Relaxed point defects in CuI (F-43m)

Each is one defect in a periodic cell, named by the atoms that it adds and removes. Nearby atoms may have rearranged, and its site needn't be the most stable one. Unless it was free, the lattice is the bulk crystal's, which may come from another functional.

One interstitial H atom (Cu27HI27, charge +1), loosely relaxed in r2SCAN:
55
Lattice="9.0355 0 -9.0355 0 9.0355 -9.0355 9.0355 9.0355 0" pbc="T T T"
I 10.687 10.403 -16.691
I 13.586 13.529 -16.565
I 16.586 16.543 -16.564
H 9.751 11.589 -15.602
I 10.57 7.512 -13.564
I 13.592 10.531 -13.566
I 16.605 13.531 -13.565
I 13.6 16.543 -13.558
I 7.532 10.497 -13.522
I 10.637 13.594 -13.496
Cu 6.082 6.026 -12.059
Cu 3.058 9.037 -12.065
Cu 9.103 9.035 -12.026
Cu 12.106 12.02 -12.02
Cu 9.045 15.082 -12.031
I 7.575 7.507 -10.557
I 4.572 10.507 -10.559
I 16.585 10.536 -10.561
I 13.598 13.541 -10.558
I 10.572 4.493 -10.549
I 13.574 7.516 -10.545
I 10.573 10.532 -10.534
I 7.561 13.542 -10.532
I 10.59 16.548 -10.541
Cu 9.105 6.055 -9.058
Cu 15.062 12.024 -9.052
Cu 3.105 12.067 -9.096
Cu 3.057 6.006 -9.041
Cu 6.093 9.04 -9.048
Cu 12.081 9.044 -9.034
Cu 9.067 12.054 -9.024
I 7.521 4.539 -7.582
I 4.563 7.508 -7.556
I 10.568 7.522 -7.528
I 7.566 10.52 -7.537
I 13.573 10.53 -7.53
I 10.578 13.535 -7.537
Cu 12.107 6.062 -6.057
Cu 3.034 3.018 -6.021
Cu 0.036 6.02 -6.035
Cu 6.047 6.04 -6.008
Cu 3.1 8.992 -6.002
Cu 15.071 9.04 -6.049
Cu 9.07 9.058 -6.025
Cu 6.081 12.05 -6.039
Cu 8.72 3.416 -5.64
I 4.54 4.505 -4.522
I 7.558 7.524 -4.521
I 10.58 10.516 -4.519
Cu 0.042 3.013 -3.028
Cu 6.048 3.051 -2.998
Cu 3.041 6.033 -3.008
Cu 6.043 9.036 -3.009
Cu 9.007 8.992 -0.063
Cu 6.042 6.035 -0.007

One interstitial H atom (Cu27HI27, charge -1), relaxed in r2SCAN:
55
Lattice="9.0355 0 -9.0355 0 9.0355 -9.0355 9.0355 9.0355 0" pbc="T T T"
I 13.574 13.541 -16.763
I 10.543 10.533 -16.561
I 16.572 16.568 -16.572
Cu 14.518 12.61 -14.524
Cu 12.613 14.497 -14.5
I 13.554 10.357 -13.551
I 16.766 13.532 -13.585
I 13.547 16.753 -13.562
I 10.528 7.535 -13.522
I 7.544 10.515 -13.531
I 10.352 13.543 -13.537
H 13.584 13.559 -13.54
Cu 12.597 12.618 -12.598
Cu 14.528 14.53 -12.578
Cu 12.042 6.032 -12.039
Cu 6.032 12.048 -12.041
Cu 9.007 9.033 -11.922
I 7.454 7.438 -10.62
I 10.569 10.549 -10.582
I 10.521 4.536 -10.523
I 13.522 7.534 -10.529
I 4.542 10.515 -10.528
I 16.563 10.53 -10.545
I 7.541 13.521 -10.528
I 10.53 16.569 -10.534
I 13.526 13.529 -10.343
Cu 6.148 9.028 -9.062
Cu 9.036 0.035 -9.03
Cu 6.065 2.981 -8.97
Cu 2.964 6.083 -8.966
Cu 9.024 6.168 -9.038
Cu 11.921 9.041 -9.012
Cu 9.034 11.934 -9.033
I 7.545 4.534 -7.547
I 10.596 7.45 -7.475
I 4.547 7.531 -7.544
I 13.528 10.512 -7.549
I 7.487 10.551 -7.499
I 10.523 13.519 -7.547
Cu 6.065 0.082 -6.062
Cu 8.976 2.985 -6.059
Cu 0.076 6.086 -6.072
Cu 2.978 8.981 -6.058
Cu 9.057 9.037 -6.149
Cu 6.03 6.029 -6.027
Cu 12.043 12.048 -6.029
I 4.516 4.497 -4.516
I 7.54 7.53 -4.547
I 10.523 10.513 -4.545
Cu 2.971 0.081 -2.971
Cu 0.066 2.982 -2.973
Cu 8.969 6.082 -2.963
Cu 6.062 8.978 -2.974
Cu 2.973 2.982 -0.061
Cu 6.075 6.087 -0.069

One interstitial H atom (Cu27HI27, atomic moments summing to 0.9 μB), loosely relaxed in r2SCAN:
55
Lattice="9.0355 0 -9.0355 0 9.0355 -9.0355 9.0355 9.0355 0" pbc="T T T"
I 13.56 13.545 -16.732
I 10.542 10.529 -16.567
I 16.574 16.556 -16.577
Cu 14.541 12.589 -14.535
Cu 12.583 14.54 -14.528
I 13.555 10.38 -13.553
I 16.74 13.539 -13.563
I 13.55 16.739 -13.556
I 10.531 7.529 -13.519
I 7.539 10.521 -13.529
I 10.379 13.544 -13.546
H 13.59 13.595 -13.535
Cu 12.591 12.6 -12.581
Cu 14.577 14.583 -12.531
Cu 12.05 6.027 -12.046
Cu 9.004 9.028 -11.931
I 7.443 7.424 -10.629
I 10.576 10.547 -10.592
I 10.526 4.542 -10.53
I 13.519 7.533 -10.534
I 4.542 10.519 -10.53
I 16.566 10.53 -10.542
I 7.544 13.515 -10.527
I 10.53 16.559 -10.533
I 13.543 13.539 -10.369
Cu 6.14 9.022 -9.067
Cu 9.037 0.022 -9.033
Cu 6.075 2.97 -8.961
Cu 2.955 6.089 -8.952
Cu 9.017 6.154 -9.043
Cu 11.924 9.034 -9.012
Cu 9.035 11.928 -9.038
I 10.52 13.511 -7.552
I 7.537 4.539 -7.537
I 10.595 7.434 -7.474
I 4.552 7.528 -7.54
I 7.477 10.547 -7.496
I 13.519 10.515 -7.549
Cu 6.082 0.088 -6.085
Cu 8.971 2.974 -6.071
Cu 0.084 6.089 -6.079
Cu 2.968 8.971 -6.068
Cu 9.057 9.033 -6.147
Cu 3.009 3.021 -6.026
Cu 6.022 6.027 -6.017
I 7.538 7.531 -4.552
I 10.522 10.514 -4.552
I 4.514 4.498 -4.519
Cu 2.95 0.09 -2.952
Cu 0.078 2.97 -2.961
Cu 6.025 3.023 -3.008
Cu 8.958 6.089 -2.957
Cu 6.074 8.971 -2.963
Cu 2.963 2.975 -0.068
Cu 6.079 6.09 -0.08
